Relaxed structures: Fm-3m NaBr(100) on Pmn21 AgCd2GaS4(100)

5 cells of NaBr(100) on 2 of AgCd2GaS4(100), with [01-3] along [01-1]; the film is strained by +4.8% and +0.4% in the plane and −0.8% along its normal. The learned potential PET-MAD placed the film on the substrate, for up to three pairs of terminations. DFT then relaxed up to 6 Å on each side of the interface, with the rest of the substrate held and the rest of the film rigid, and the same atoms of each slab alone.

The interface (12 Ag, 35 Br, 24 Cd, 12 Ga, 35 Na and 48 S atoms), relaxed in r2SCAN+rVV10:
166
Lattice="6.6091 6.9023 0 -6.6091 6.9023 0 0 0 56" pbc="T T F"
S -4.349 8.338 6.618
S 2.26 8.338 6.618
S -0.699 5.937 6.714
S -0.699 12.839 6.714
Ga 0.283 0.88 7.345
Ag -3.08 6.31 7.327
Ag 3.529 6.31 7.327
Ga 0.283 7.782 7.345
Cd 0.031 4.655 8.748
Cd 0.031 11.557 8.748
S -0.746 2.232 8.798
Cd -3.31 9.129 8.771
S -0.746 9.135 8.798
Cd 3.299 9.129 8.771
S -4.037 4.667 9.001
S 2.572 4.667 9.001
S -1.01 5.622 10.87
Ga -3.289 5.684 10.894
Ga 3.32 5.684 10.894
S -4.026 7.848 10.867
S 2.583 7.848 10.867
S -1.01 12.524 10.87
Ag 0.047 1.029 10.96
Ag 0.047 7.931 10.96
S -4.042 4.667 12.786
S 2.567 4.667 12.786
Cd 0.03 4.659 12.946
Cd -3.274 9.146 12.901
Cd 3.335 9.146 12.901
Cd 0.03 11.561 12.946
S -0.737 2.236 13.061
S -0.737 9.138 13.061
Ga 0.011 1.214 14.957
Ag -3.297 5.79 14.957
Ag 3.312 5.79 14.957
S -0.762 5.974 14.957
S -4.323 8.129 14.957
Ga 0.011 8.116 14.957
S 2.287 8.129 14.957
S -0.762 12.876 14.957
S -0.737 2.236 16.853
S -0.737 9.138 16.853
Cd 0.03 4.659 16.968
Cd -3.274 9.146 17.013
Cd 3.335 9.146 17.013
Cd 0.03 11.561 16.968
S -4.042 4.667 17.128
S 2.567 4.667 17.128
Ag 0.008 1.112 19.025
Ga -3.293 5.688 19.025
S -1.018 5.676 19.025
Ga 3.316 5.688 19.025
S -4.067 7.831 19.025
S 2.542 7.831 19.025
Ag 0.008 8.015 19.025
S -1.018 12.578 19.025
S -4.042 4.667 20.921
S 2.567 4.667 20.921
Cd -3.274 9.146 21.036
Cd 3.335 9.146 21.036
Cd 0.03 4.659 21.081
Cd 0.03 11.561 21.081
S -0.737 2.236 21.196
S -0.737 9.138 21.196
Ga 0.011 1.214 23.092
Ag -3.297 5.79 23.092
Ag 3.312 5.79 23.092
S -0.762 5.974 23.092
S -4.323 8.129 23.092
Ga 0.011 8.116 23.092
S 2.287 8.129 23.092
S -0.762 12.876 23.092
S -0.742 2.237 24.991
S -0.752 9.13 25
Cd 0.03 4.668 25.105
Cd 3.327 9.133 25.145
Cd 0.029 11.559 25.084
S -4.048 4.645 25.203
S 2.575 4.578 25.207
Cd -3.298 9.027 25.211
Ga 3.353 5.656 27.045
S 2.515 7.77 27.119
Ag -0.044 1.265 27.229
Ga -3.345 5.559 27.169
S -1.052 5.614 27.184
Ag -0.072 8.021 27.192
S -0.973 12.615 27.155
S -4.091 7.735 27.252
Cd -0.064 10.984 28.8
S -4.152 4.378 28.913
Cd 3.698 9.046 28.915
Cd 0.193 4.455 29.017
S 2.685 4.68 28.955
Cd -3.074 9.222 29.028
S -0.7 8.725 29.541
S -0.536 2.153 29.552
Na -6.037 7.156 31.512
Br 0.123 5.786 31.581
Br -0.932 11.725 31.606
Na 2.909 5.294 31.7
Br 3.329 8.127 31.665
Br -4.244 9.319 31.73
Na 1.221 9.933 31.77
Na -1.572 3.557 31.887
Na -1.996 7.621 31.859
Br -3.739 5.41 32.136
Na 1.681 2.541 34.69
Br -1.072 3.813 34.744
Br 2.894 5.315 34.699
Na 0.264 6.57 34.698
Br -6.39 6.865 34.702
Br -2.229 8.104 34.75
Na 4.107 8.07 34.704
Br 1.459 9.474 34.715
Na -1.046 11.004 34.669
Na -3.741 5.368 34.851
Br 1.576 2.574 37.65
Na -1.067 3.954 37.65
Br -3.711 5.335 37.65
Na 2.898 5.335 37.65
Na -6.355 6.715 37.65
Br 0.254 6.715 37.65
Na -2.389 8.095 37.65
Br 4.22 8.095 37.65
Na 1.576 9.476 37.65
Br -1.067 10.856 37.65
Na 1.576 2.574 40.571
Br -1.067 3.954 40.571
Na -3.711 5.335 40.571
Br 2.898 5.335 40.571
Br -6.355 6.715 40.571
Na 0.254 6.715 40.571
Br -2.389 8.095 40.571
Na 4.22 8.095 40.571
Br 1.576 9.476 40.571
Na -1.067 10.856 40.571
Br 1.576 2.574 43.492
Na -1.067 3.954 43.492
Br -3.711 5.335 43.492
Na 2.898 5.335 43.492
Na -6.355 6.715 43.492
Br 0.254 6.715 43.492
Na -2.389 8.095 43.492
Br 4.22 8.095 43.492
Na 1.576 9.476 43.492
Br -1.067 10.856 43.492
Na 1.566 2.58 46.438
Br -1.067 3.954 46.4
Na -3.721 5.341 46.438
Br 2.898 5.335 46.4
Br -6.354 6.715 46.4
Na 0.244 6.721 46.438
Br -2.389 8.096 46.4
Na 4.209 8.102 46.438
Br 1.576 9.476 46.4
Na -1.078 10.863 46.438
Na -1.07 3.955 49.274
Na 2.895 5.336 49.274
Na -6.358 6.716 49.274
Na -2.392 8.097 49.274
Na 1.573 9.477 49.274
Br 1.575 2.573 49.395
Br -3.713 5.334 49.395
Br 0.253 6.714 49.395
Br 4.218 8.095 49.395
Br -1.069 10.856 49.395

The strained slab of Fm-3m NaBr(100) alone (35 Br and 35 Na atoms), relaxed in r2SCAN+rVV10:
70
Lattice="6.6091 6.9023 0 -6.6091 6.9023 0 0 0 30.72" pbc="T T F"
Br 1.583 2.569 6.539
Br -3.706 5.33 6.537
Br 0.26 6.709 6.54
Br 4.229 8.093 6.534
Br -1.064 10.855 6.548
Na -1.059 3.952 6.66
Na 2.908 5.33 6.663
Na -6.345 6.713 6.662
Na -2.38 8.093 6.664
Na 1.595 9.473 6.659
Na 1.58 2.572 9.489
Br -1.067 3.953 9.53
Na -3.706 5.335 9.49
Br 2.901 5.338 9.531
Br -6.347 6.715 9.532
Na 0.262 6.72 9.492
Br -2.387 8.097 9.531
Na 4.225 8.097 9.494
Br 1.581 9.476 9.528
Na -1.059 10.86 9.488
Br 1.58 2.581 12.441
Na -1.063 3.961 12.441
Br -3.707 5.342 12.441
Na 2.902 5.342 12.441
Na -6.351 6.722 12.441
Br 0.258 6.722 12.441
Na -2.385 8.103 12.441
Br 4.224 8.103 12.441
Na 1.58 9.483 12.441
Br -1.063 10.864 12.441
Na 1.58 2.581 15.362
Br -1.063 3.961 15.362
Na -3.707 5.342 15.362
Br 2.902 5.342 15.362
Br -6.351 6.722 15.362
Na 0.258 6.722 15.362
Br -2.385 8.103 15.362
Na 4.224 8.103 15.362
Br 1.58 9.483 15.362
Na -1.063 10.864 15.362
Br 1.58 2.581 18.283
Na -1.063 3.961 18.283
Br -3.707 5.342 18.283
Na 2.902 5.342 18.283
Na -6.351 6.722 18.283
Br 0.258 6.722 18.283
Na -2.385 8.103 18.283
Br 4.224 8.103 18.283
Na 1.58 9.483 18.283
Br -1.063 10.864 18.283
Na 1.57 2.587 21.229
Br -1.063 3.961 21.191
Na -3.718 5.348 21.229
Br 2.902 5.342 21.191
Br -6.351 6.722 21.191
Na 0.248 6.728 21.229
Br -2.385 8.103 21.191
Na 4.213 8.109 21.229
Br 1.58 9.483 21.191
Na -1.074 10.87 21.229
Na -1.066 3.963 24.065
Na 2.899 5.343 24.065
Na -6.354 6.723 24.065
Na -2.388 8.104 24.065
Na 1.577 9.484 24.065
Br 1.579 2.58 24.186
Br -3.709 5.341 24.186
Br 0.257 6.721 24.186
Br 4.222 8.102 24.186
Br -1.065 10.863 24.186

The interface (12 Ag, 35 Br, 24 Cd, 12 Ga, 35 Na and 48 S atoms), relaxed in r2SCAN+rVV10:
166
Lattice="6.6091 6.9023 0 -6.6091 6.9023 0 0 0 57.6" pbc="T T F"
S -3.925 4.896 7.104
S 2.685 4.896 7.104
S -0.669 2.275 7.663
S -0.669 9.177 7.663
Cd 0.461 4.504 7.959
Cd -3.073 9.73 8.032
Cd 3.536 9.73 8.032
Cd 0.461 11.406 7.959
Ag -3.375 5.634 9.448
Ag 3.234 5.634 9.448
Ga 0.045 1.249 9.544
S -4.268 8.111 9.541
S 2.342 8.111 9.541
Ga 0.045 8.152 9.544
S -0.772 6.006 9.555
S -0.772 12.908 9.555
S -0.717 2.262 11.459
S -0.717 9.165 11.459
Cd 0.034 4.694 11.563
Cd -3.259 9.117 11.621
Cd 3.35 9.117 11.621
Cd 0.034 11.596 11.563
S -4.028 4.654 11.719
S 2.581 4.654 11.719
Ag 0.008 1.112 13.62
Ga -3.293 5.688 13.62
S -1.018 5.676 13.62
Ga 3.316 5.688 13.62
S -4.067 7.831 13.62
S 2.542 7.831 13.62
Ag 0.008 8.015 13.62
S -1.018 12.578 13.62
S -4.042 4.667 15.517
S 2.567 4.667 15.517
Cd -3.274 9.146 15.632
Cd 3.335 9.146 15.632
Cd 0.03 4.659 15.677
Cd 0.03 11.561 15.677
S -0.737 2.236 15.792
S -0.737 9.138 15.792
Ga 0.011 1.214 17.688
Ag -3.297 5.79 17.688
Ag 3.312 5.79 17.688
S -0.762 5.974 17.688
S -4.323 8.129 17.688
Ga 0.011 8.116 17.688
S 2.287 8.129 17.688
S -0.762 12.876 17.688
S -0.737 2.236 19.584
S -0.737 9.138 19.584
Cd 0.03 4.659 19.699
Cd -3.274 9.146 19.744
Cd 3.335 9.146 19.744
Cd 0.03 11.561 19.699
S -4.042 4.667 19.859
S 2.567 4.667 19.859
Ag 0.008 1.112 21.756
Ga -3.293 5.688 21.756
S -1.018 5.676 21.756
Ga 3.316 5.688 21.756
S -4.067 7.831 21.756
S 2.542 7.831 21.756
Ag 0.008 8.015 21.756
S -1.018 12.578 21.756
S -4.042 4.667 23.652
S 2.567 4.667 23.652
Cd 0.03 4.659 23.812
Cd -3.274 9.146 23.767
Cd 3.335 9.146 23.767
Cd 0.03 11.561 23.812
S -0.737 2.236 23.927
S -0.737 9.138 23.927
Ga 0.028 1.249 25.825
Ag -3.304 5.805 25.829
S -0.755 5.949 25.832
Ag 3.339 5.871 25.762
Ga -0.005 8.095 25.806
S -4.31 8.15 25.834
S 2.277 8.187 25.844
S -0.738 12.893 25.832
S -0.726 2.266 27.726
S -0.756 9.119 27.687
Cd 0.09 11.514 27.796
S 2.479 4.629 27.854
Cd 3.342 9.193 27.913
Cd -0.096 4.75 27.985
Cd -3.291 9.116 27.961
S -4.01 4.702 28.059
Ga 3.636 5.925 29.225
Ag 0.072 0.51 29.39
Ag 0.389 7.67 29.414
Ga -3.253 5.971 29.805
S 2.801 7.808 29.954
S -4.192 7.98 29.986
S -1.025 12.167 29.958
S -1.052 5.741 30.071
Br -3.975 5.091 32.089
Na 1.417 1.518 32.795
Na -1.142 6.823 32.825
Na 4.065 9.466 32.821
Na -0.121 11.046 32.773
Br -2.585 9.678 32.928
Br 0.122 4.08 32.994
Na 2.702 5.587 33.035
Br 5.42 6.959 33.028
Br 1.293 8.312 33.017
Br -2.606 2.809 35.803
Na 0.083 4.106 35.837
Br -1.309 6.852 35.787
Br -5.164 8.22 35.806
Na -2.555 9.665 35.802
Br 0.099 11.082 35.79
Na -3.905 5.502 35.896
Br 2.719 5.538 35.891
Na 5.372 6.928 35.862
Na 1.357 8.293 35.851
Na -2.574 2.761 38.757
Br 0.07 4.142 38.757
Br -3.896 5.522 38.757
Na 2.714 5.522 38.757
Na -1.252 6.903 38.757
Br 5.357 6.903 38.757
Na -5.217 8.283 38.757
Br 1.392 8.283 38.757
Br -2.574 9.664 38.757
Na 0.07 11.044 38.757
Br -2.574 2.761 41.678
Na 0.07 4.142 41.678
Na -3.896 5.522 41.678
Br 2.714 5.522 41.678
Br -1.252 6.903 41.678
Na 5.357 6.903 41.678
Br -5.217 8.283 41.678
Na 1.392 8.283 41.678
Na -2.574 9.664 41.678
Br 0.07 11.044 41.678
Na -2.574 2.761 44.599
Br 0.07 4.142 44.599
Br -3.896 5.522 44.599
Na 2.714 5.522 44.599
Na -1.252 6.903 44.599
Br 5.357 6.903 44.599
Na -5.217 8.283 44.599
Br 1.392 8.283 44.599
Br -2.574 9.664 44.599
Na 0.07 11.044 44.599
Br -2.574 2.762 47.507
Na 0.081 4.148 47.545
Na -3.885 5.529 47.545
Br 2.713 5.523 47.507
Br -1.252 6.903 47.507
Na 5.368 6.909 47.545
Br -5.218 8.284 47.507
Na 1.402 8.29 47.545
Na -2.563 9.67 47.545
Br 0.07 11.044 47.507
Na -2.571 2.763 50.381
Na 2.717 5.524 50.381
Na -1.249 6.904 50.381
Na -5.214 8.285 50.381
Na 0.073 11.046 50.381
Br 0.072 4.141 50.502
Br -3.894 5.522 50.502
Br 5.359 6.902 50.502
Br 1.393 8.283 50.502
Br -2.572 9.663 50.502
